Relaxed structures from a DFT study of an ordered monolayer of the phosphonic acid C12H24F3O3P (R-PO(OH)2 → RPO3H* + ½ H2, R = 12,12,12-trifluorododecyl) on bare Cu(111)

They can include metastable forms, forms that only their symmetry keeps from distorting, and reference structures, such as a clean host or a free molecule. Many lattices were held, and may come from another functional. Learned potentials proposed many of the starting structures, and made any amorphous part.

A slab (12 C, 16 Cu, 3 F, 23 H, 3 O and 1 P atoms), relaxed in rev-vdW-DF2 with the first 8 atoms held:
58
Lattice="5.035 0 0 2.5175 4.3604 0 0 0 42" pbc="T T F"
Cu 2.518 1.453 1
Cu 5.035 1.453 1
Cu 3.776 3.634 1
Cu 6.294 3.634 1
Cu 1.259 0.727 3.055
Cu 3.776 0.727 3.055
Cu 2.518 2.907 3.055
Cu 5.035 2.907 3.055
Cu 3.778 2.189 5.132
Cu 6.291 2.181 5.099
Cu 2.527 4.346 5.152
Cu 5.035 4.346 5.157
Cu 2.51 1.451 7.13
Cu 5.02 1.442 7.151
Cu 6.297 3.641 7.211
Cu 3.797 3.639 7.291
O 6.496 2.547 8.97
O 3.798 3.529 9.439
H 2.53 0.389 9.861
P 2.68 2.6 9.91
O 3.232 1.091 10.027
H 5.36 1.893 11.475
H 6.764 4.043 11.527
C 2.165 3.033 11.584
C 6.205 2.028 12.176
H 3.078 3.101 12.203
H 1.656 1.038 12.266
H 3.869 1.285 13.493
C 5.684 2.463 13.547
H 5.179 3.446 13.453
C 4.723 1.456 14.177
H 6.539 2.631 14.231
H 5.231 0.476 14.271
H 2.387 0.71 15.508
C 4.202 1.889 15.547
H 3.694 2.87 15.454
C 3.246 0.883 16.186
H 5.059 2.061 16.227
H 6.273 4.264 16.281
H 2.216 2.298 17.461
H 0.919 0.133 17.556
C 2.732 1.321 17.557
C 1.789 0.315 18.217
H 3.594 1.504 18.229
H 4.823 3.699 18.311
H 5.801 1.728 19.503
C 1.309 0.767 19.595
H 7.051 3.934 19.704
H 2.185 0.975 20.236
C 2.933 4.105 20.298
H 3.461 3.136 20.351
C 5.079 0.202 21.711
H 4.508 1.142 21.689
F 5.576 3.296 21.816
H 0.948 0.384 22.312
C 6.765 3.573 22.469
F 2.365 2.363 22.63
F 6.429 4.011 23.71

A slab (12 C, 16 Cu, 3 F, 23 H, 3 O and 1 P atoms), relaxed in rev-vdW-DF2 with the first 8 atoms held:
58
Lattice="5.035 0 0 2.5175 4.3604 0 0 0 42" pbc="T T F"
Cu 2.518 1.453 1
Cu 5.035 1.453 1
Cu 3.776 3.634 1
Cu 6.294 3.634 1
Cu 1.259 0.727 3.055
Cu 3.776 0.727 3.055
Cu 2.518 2.907 3.055
Cu 5.035 2.907 3.055
Cu 3.779 2.194 5.134
Cu 6.289 2.182 5.099
Cu 5.026 4.345 5.146
Cu 2.518 4.352 5.161
Cu 2.518 1.452 7.108
Cu 5.023 1.462 7.174
Cu 6.272 3.645 7.2
Cu 3.76 3.65 7.305
O 6.221 2.748 9.024
O 3.573 3.653 9.429
H 2.257 0.53 9.849
P 2.437 2.751 9.914
O 2.963 1.231 10.003
H 5.137 2.1 11.487
H 6.594 4.218 11.54
C 1.967 3.195 11.598
C 5.977 2.224 12.195
H 2.885 3.236 12.211
H 1.403 1.223 12.302
H 4.95 3.671 13.432
H 3.645 1.496 13.509
C 5.452 2.69 13.552
C 4.487 1.699 14.199
H 6.303 2.874 14.237
H 5 0.726 14.337
H 3.433 3.154 15.405
H 2.126 0.999 15.511
C 3.941 2.179 15.543
C 2.974 1.194 16.197
H 4.785 2.377 16.232
H 3.481 0.218 16.331
H 1.932 2.652 17.411
H 0.619 0.502 17.545
C 2.44 1.676 17.544
C 1.482 0.692 18.213
H 3.292 1.874 18.224
H 4.508 4.075 18.333
H 5.496 2.14 19.462
C 0.988 1.173 19.576
H 4.191 0.014 19.677
H 1.858 1.378 20.226
C 5.106 0.17 20.277
H 3.099 3.552 20.333
C 4.735 0.635 21.686
H 4.167 1.578 21.661
F 5.23 3.733 21.799
H 0.604 0.818 22.287
C 6.419 4.011 22.449
F 2.017 2.801 22.615
F 3.568 0.095 23.689

A slab (12 C, 16 Cu, 3 F, 23 H, 3 O and 1 P atoms), relaxed in rev-vdW-DF2 with the first 8 atoms held:
58
Lattice="-2.5175 4.3604 0 -3.7763 -2.1802 0 0 0 42" pbc="T T F"
Cu -3.776 -0.727 1
Cu -1.259 -0.727 1
Cu -5.035 1.453 1
Cu -2.518 1.453 1
Cu -2.517 -1.454 3.055
Cu -3.776 0.727 3.055
Cu -1.259 0.727 3.055
Cu -2.517 2.907 3.055
Cu -5.013 -0.004 5.149
Cu -6.269 2.194 5.137
Cu -3.761 2.173 5.137
Cu -2.511 0.017 5.156
Cu -3.757 3.64 7.141
Cu -5.012 1.448 7.2
Cu -2.503 1.454 7.221
Cu -3.716 -0.751 7.269
O -2.23 2.459 9.029
O -3.626 -0.609 9.338
H -2.487 0.007 10.049
P -1.218 1.842 10.02
O -1.776 0.504 10.627
H -4.381 1.717 10.967
C -4.712 0.761 11.416
H -2.993 3.515 11.758
H -3.848 0.361 11.976
C -2.129 3.17 12.344
H -2.418 2.221 12.828
H -2.68 -1.409 12.913
C -5.57 2.035 13.411
H -1.28 0.607 13.679
H -4.729 1.672 14.035
C -0.458 0.216 14.308
H -3.374 3.665 14.792
H -3.46 -0.031 14.893
C -3.875 -0.935 15.378
H -2.087 2.057 15.646
H -3.057 -1.337 16.009
C -1.272 1.643 16.272
H -1.691 0.738 16.751
H -4.245 1.38 16.872
C -4.67 0.477 17.349
H -2.873 3.486 17.632
H -3.857 0.057 17.974
C -2.061 3.057 18.251
H -2.486 2.151 18.723
H -5.021 2.782 18.876
C -5.443 1.871 19.341
H -1.11 0.551 19.675
H -4.627 1.436 19.95
C -0.307 0.07 20.263
H -3.25 3.516 20.703
H -3.28 -0.21 20.974
C -3.628 -1.172 21.381
F -2.087 1.77 21.775
H -5.308 2.748 21.948
C -0.93 1.314 22.388
F -1.287 0.216 23.115
F -4.339 0.103 23.269

A slab (12 C, 20 Cu, 3 F, 23 H, 3 O and 1 P atoms), relaxed in rev-vdW-DF2 with the first 10 atoms held:
62
Lattice="-5.035 4.3604 0 -3.7763 -2.1802 0 0 0 42" pbc="T T F"
Cu -3.776 -0.727 1
Cu -1.259 -0.727 1
Cu -7.552 1.453 1
Cu -5.035 1.453 1
Cu -2.518 1.453 1
Cu -2.518 -1.453 3.055
Cu -6.294 0.727 3.055
Cu -3.776 0.727 3.055
Cu -1.259 0.727 3.055
Cu -5.035 2.907 3.055
Cu -5.022 -0.034 5.139
Cu -6.296 2.154 5.124
Cu -3.777 2.171 5.13
Cu -2.524 -0.049 5.157
Cu -5.044 4.338 5.192
Cu -7.52 1.387 7.226
Cu -5.005 1.411 7.172
Cu -2.534 1.415 7.167
Cu -6.292 3.597 7.22
Cu -3.829 -0.749 7.325
O -6.561 2.529 8.973
O -3.92 -1.041 9.421
P -2.532 -1.329 10.04
H -1.295 0.5 10.19
O -1.982 -0.034 10.749
H -4.398 3.078 10.778
H -5.668 1.078 11.209
C -7.725 1.762 11.302
C -6.415 1.347 11.98
H -8.469 2.105 12.043
H -3.262 1.494 12.312
H -6 2.199 12.548
H -4.564 -0.465 12.863
C -2.858 2.331 12.907
C -5.363 -0.313 13.615
H -2.106 -0.223 13.708
H -3.628 2.583 13.662
H -4.994 0.485 14.287
C -1.789 0.576 14.406
H -8.504 2.212 14.48
H -2.629 0.707 15.116
C -0.55 0.12 15.175
H -6.034 2.366 15.177
H -4.034 -1.276 15.902
C -5.784 3.156 15.911
H -3.685 2.645 16.079
H -6.663 3.237 16.577
H -4.98 0.598 16.743
C -4.572 2.725 16.736
C -4.783 1.405 17.476
H -4.331 3.515 17.473
H -2.695 0.887 17.733
H -5.688 1.483 18.101
C -3.597 1.016 18.359
H -4.123 -1.1 18.457
C -3.874 -0.27 19.139
H -3.385 1.838 19.066
F -6.623 3.398 19.215
H -4.73 -0.14 19.821
C -2.717 -0.734 19.98
F -8.012 2.454 20.626
F -2.357 0.177 20.933

A slab (12 C, 20 Cu, 3 F, 23 H, 3 O and 1 P atoms), relaxed in rev-vdW-DF2 with the first 10 atoms held:
62
Lattice="-5.035 4.3604 0 -3.7763 -2.1802 0 0 0 42" pbc="T T F"
Cu -3.776 -0.727 1
Cu -1.259 -0.727 1
Cu -7.552 1.453 1
Cu -5.035 1.453 1
Cu -2.518 1.453 1
Cu -2.518 -1.453 3.055
Cu -6.294 0.727 3.055
Cu -3.776 0.727 3.055
Cu -1.259 0.727 3.055
Cu -5.035 2.907 3.055
Cu -3.766 2.143 5.144
Cu -6.292 2.153 5.112
Cu -5.034 4.348 5.127
Cu -5.038 -0.047 5.177
Cu -2.538 -0.011 5.184
Cu -7.546 1.424 7.175
Cu -5.048 1.442 7.185
Cu -6.272 3.577 7.159
Cu -3.759 -0.785 7.281
Cu -2.54 1.435 7.306
O -3.739 -0.991 9.294
O -2.443 1.807 9.281
H -2.49 -0.691 9.982
P -5.081 -1.025 10.073
O -1.612 -0.355 10.426
H -4.148 1.735 11.035
H -5.883 1.652 11.317
C -4.857 -0.228 11.674
C -4.911 1.302 11.706
H -3.893 -0.597 12.071
H -1.865 1.533 12.33
H -7.828 1.623 12.682
H -5.788 3.65 12.973
C -4.709 1.791 13.143
C -4.8 3.302 13.328
H -3.727 1.436 13.516
H -5.461 1.304 13.796
H -2.706 -0.785 14.388
H -4.44 -0.963 14.684
C -4.592 3.722 14.784
C -3.446 -1.315 15.022
H -7.376 1.19 15.131
H -5.333 3.198 15.421
H -2.612 1.123 16.111
H -4.35 0.94 16.379
C -3.239 -0.917 16.482
C -3.359 0.587 16.729
H -2.244 -1.264 16.823
H -3.975 -1.451 17.116
H -6.274 0.814 17.879
H -4.246 2.846 18.116
C -3.17 0.962 18.198
H -2.188 0.595 18.548
C -3.271 2.464 18.463
H -3.92 0.425 18.81
F -6.237 2.833 19.428
C -6.863 0.593 19.951
F -3.223 -1.821 20.212
H -5.863 0.269 20.289
C -6.981 2.058 20.286
H -3.825 2.239 20.57
F -6.532 2.334 21.55

A slab (12 C, 20 Cu, 3 F, 23 H, 3 O and 1 P atoms), relaxed in rev-vdW-DF2 with the first 10 atoms held:
62
Lattice="-5.035 4.3604 0 -3.7763 -2.1802 0 0 0 42" pbc="T T F"
Cu -3.776 -0.727 1
Cu -1.259 -0.727 1
Cu -7.552 1.453 1
Cu -5.035 1.453 1
Cu -2.518 1.453 1
Cu -2.518 -1.453 3.055
Cu -6.294 0.727 3.055
Cu -3.776 0.727 3.055
Cu -1.259 0.727 3.055
Cu -5.035 2.907 3.055
Cu -6.288 2.146 5.118
Cu -8.805 2.178 5.137
Cu -5.027 -0.035 5.17
Cu -2.528 -0.015 5.167
Cu -3.779 2.143 5.151
Cu -7.567 1.422 7.174
Cu -5.049 1.438 7.227
Cu -2.515 1.4 7.224
Cu -6.262 3.589 7.165
Cu -3.718 -0.788 7.317
O -6.006 0.289 8.97
O -3.608 -0.494 9.416
P -4.995 -0.209 10.035
H -2.453 0.14 10.188
O -1.764 0.673 10.745
H -4.404 1.929 10.769
H -6.906 1.73 11.202
C -4.844 1.061 11.295
H -4.097 0.726 12.037
C -6.158 1.465 11.972
H -5.548 3.502 12.312
H -6.567 0.608 12.538
H -2.99 -1.096 12.852
C -5.951 2.661 12.903
C -2.193 -1.245 13.606
H -1.685 0.848 13.704
H -5.182 2.411 13.661
H -7.595 2.314 14.276
C -1.999 0.046 14.401
H -4.098 0.58 14.479
H -1.157 -0.082 15.11
H -6.576 0.432 15.174
C -3.239 0.495 15.172
H -3.526 -0.291 15.898
C -3.044 1.819 15.909
H -5.145 2.319 16.085
H -2.162 1.742 16.572
H -7.63 2.194 16.74
C -4.255 2.246 16.738
C -7.823 1.388 17.475
H -4.488 1.455 17.477
H -1.1 -0.275 17.737
H -6.917 1.315 18.099
C -5.232 3.956 18.361
H -3.449 -0.469 18.461
C -3.692 -1.301 19.142
H -5.442 3.133 19.067
F -2.195 1.592 19.239
H -2.83 -1.433 19.816
C -4.842 -0.837 19.995
F -4.565 0.323 20.655
F -1.429 0.422 20.938

A slab (12 C, 24 Cu, 3 F, 23 H, 3 O and 1 P atoms), relaxed in rev-vdW-DF2 with the first 12 atoms held:
66
Lattice="-3.7763 6.5407 0 -3.7763 -2.1802 0 0 0 42" pbc="T T F"
Cu -3.776 -0.727 1
Cu -1.259 -0.727 1
Cu -5.035 1.453 1
Cu -2.518 1.453 1
Cu -6.294 3.634 1
Cu -3.776 3.634 1
Cu -2.518 -1.454 3.055
Cu -3.776 0.727 3.055
Cu -1.259 0.727 3.055
Cu -5.035 2.907 3.055
Cu -2.518 2.907 3.055
Cu -3.776 5.087 3.055
Cu -0.007 -0.001 5.13
Cu -5.046 4.352 5.138
Cu -2.527 0.019 5.162
Cu -3.775 2.169 5.176
Cu -1.278 2.185 5.187
Cu -2.532 4.351 5.165
Cu -3.76 -0.751 7.206
Cu -5.058 1.418 7.214
Cu -3.813 3.648 7.22
Cu -6.352 3.652 7.207
Cu -5.042 5.803 7.21
Cu -2.482 1.413 7.344
O -4.823 2.553 8.914
O -2.451 1.768 9.462
P -3.848 2.096 10.034
H -5.103 0.278 10.226
H -3.212 4.25 10.651
O -4.443 0.848 10.786
H -5.776 4.109 10.903
C -3.729 3.449 11.211
C -5.071 3.968 11.743
H -4.503 6.048 11.764
H -3.056 3.15 12.032
H -3.192 -0.647 12.297
H -5.52 3.217 12.417
C -4.9 5.3 12.477
H -1.848 1.369 12.995
C -2.422 -0.713 13.085
H -4.133 5.191 13.269
H -4.305 1.319 13.494
C -2.263 0.66 13.738
H -2.8 -1.435 13.835
C -3.566 1.218 14.312
H -2.963 3.3 14.325
H -1.502 0.601 14.542
H -5.44 3.244 14.814
H -3.997 0.486 15.02
C -3.395 2.559 15.026
C -4.691 3.113 15.619
H -4.112 5.2 15.647
H -2.648 2.45 15.836
H -2.798 -1.491 16.258
H -5.115 2.37 16.317
C -4.497 4.439 16.354
H -1.484 0.535 16.948
C -5.775 4.958 17.015
H -3.714 4.313 17.126
F -4.075 0.436 17.568
C -1.778 -0.227 17.688
H -6.121 4.223 17.762
H -0.971 -0.283 18.436
C -2.988 0.307 18.407
F -2.775 1.544 18.942
F -3.386 -0.508 19.432

A slab (12 C, 24 Cu, 3 F, 23 H, 3 O and 1 P atoms), relaxed in rev-vdW-DF2 with the first 12 atoms held:
66
Lattice="5.035 4.3604 0 -2.5175 4.3604 0 0 0 42" pbc="T T F"
Cu 0 1.453 1
Cu -1.259 3.634 1
Cu 1.259 3.634 1
Cu 3.776 3.634 1
Cu 0 5.814 1
Cu 2.518 5.814 1
Cu 0 2.907 3.055
Cu 2.518 2.907 3.055
Cu -1.259 5.087 3.055
Cu 1.259 5.087 3.055
Cu 3.776 5.087 3.055
Cu 2.518 7.267 3.055
Cu 0.003 0.015 5.149
Cu 1.246 2.174 5.146
Cu 0.01 4.361 5.108
Cu 2.525 4.374 5.147
Cu 1.275 6.544 5.126
Cu 3.784 6.523 5.16
Cu -1.225 3.641 7.134
Cu 1.266 3.626 7.184
Cu 3.773 3.629 7.177
Cu 0.002 5.804 7.165
Cu 2.501 5.806 7.261
Cu 0.031 1.439 7.358
O 2.425 6.382 9.183
O -0.107 1.349 9.422
H -1.61 4.286 10.039
P 3.703 6.421 10.033
O -0.949 3.591 10.328
H 3.353 3.652 10.704
H 1.751 4.284 11.097
C 2.79 4.222 11.467
C 3.367 5.638 11.619
H -0.094 5.896 11.9
H -0.715 1.255 12.177
H 2.674 6.284 12.183
H 1.026 2.325 12.642
C 2.107 2.132 12.778
C 2.839 3.471 12.797
H 1.379 7.676 13.086
H -0.942 3.837 13.244
H 2.407 4.102 13.597
H 0.887 5.411 14.124
C -0.182 5.691 14.06
H 0.409 0.372 14.231
C -1.043 4.435 14.171
H 3.426 6.1 14.699
H 2.147 1.976 14.94
H 0.353 3.217 15.285
C -0.688 3.579 15.386
C 3.417 6.746 15.599
H 2.373 7.104 15.704
H 2.852 4.063 16.221
H -0.699 4.21 16.295
H -0.202 1.18 16.703
C 3.8 5.918 16.824
C 2.853 4.747 17.09
H 1.82 5.117 17.201
F 2.173 1.955 17.678
H -1.205 2.215 17.714
H 1.743 7.886 18.229
C 3.261 3.978 18.348
C 2.311 2.866 18.704
F 1.052 3.321 18.986
H 3.306 4.65 19.221
F 0.214 6.518 19.795

A slab (12 C, 24 Cu, 3 F, 23 H, 3 O and 1 P atoms), relaxed in rev-vdW-DF2 with the first 12 atoms held:
66
Lattice="-3.7763 6.5407 0 -3.7763 -2.1802 0 0 0 42" pbc="T T F"
Cu -3.776 -0.727 1
Cu -1.259 -0.727 1
Cu -5.035 1.453 1
Cu -2.518 1.453 1
Cu -6.294 3.634 1
Cu -3.776 3.634 1
Cu -2.518 -1.454 3.055
Cu -3.776 0.727 3.055
Cu -1.259 0.727 3.055
Cu -5.035 2.907 3.055
Cu -2.518 2.907 3.055
Cu -3.776 5.087 3.055
Cu -3.793 2.175 5.132
Cu -1.268 2.171 5.129
Cu -2.513 -0.015 5.157
Cu -5.06 4.365 5.188
Cu -2.532 4.365 5.155
Cu -3.787 6.517 5.199
Cu -3.807 -0.704 7.193
Cu -5.037 1.42 7.211
Cu -2.538 1.468 7.212
Cu -3.783 3.594 7.192
Cu -1.296 -0.702 7.312
Cu -6.316 3.591 7.266
O -5.896 3.378 9.2
O -1.361 -0.724 9.348
H -0.466 0.201 10.072
P -5.833 4.638 10.074
O -3.492 -1.414 10.513
H -2.975 3.87 10.787
H -3.993 2.429 10.912
C -3.716 3.365 11.433
C -4.964 4.24 11.602
H -4.871 0.437 12.092
H -4.719 5.194 12.104
H -2.128 1.195 12.223
H -5.703 3.729 12.246
C -1.868 2.146 12.728
C -3.104 3.038 12.795
H -2.844 3.983 13.315
H -3.872 2.552 13.43
H -3.032 -0.68 13.489
H -0.24 0.04 13.6
C -3.804 -1.178 14.106
C -1.293 1.858 14.115
H -4.849 0.638 14.624
H -2.065 1.363 14.738
H -4.977 4.725 14.934
H -5.97 3.264 15.033
C -3.258 -1.446 15.507
C -5.772 4.236 15.53
H -3.048 -0.483 16.008
H -0.266 0.249 16.119
H -3.191 3.643 16.416
H -4.162 2.167 16.5
C -5.26 3.983 16.948
C -3.987 3.139 16.991
H -5.078 4.954 17.447
H -6.055 3.488 17.539
F -5.091 0.262 17.636
F -2.501 0.735 18.309
C -3.512 2.919 18.43
C -2.275 2.063 18.539
H -3.274 3.885 18.904
H -4.292 2.44 19.044
F -1.703 2.153 19.782
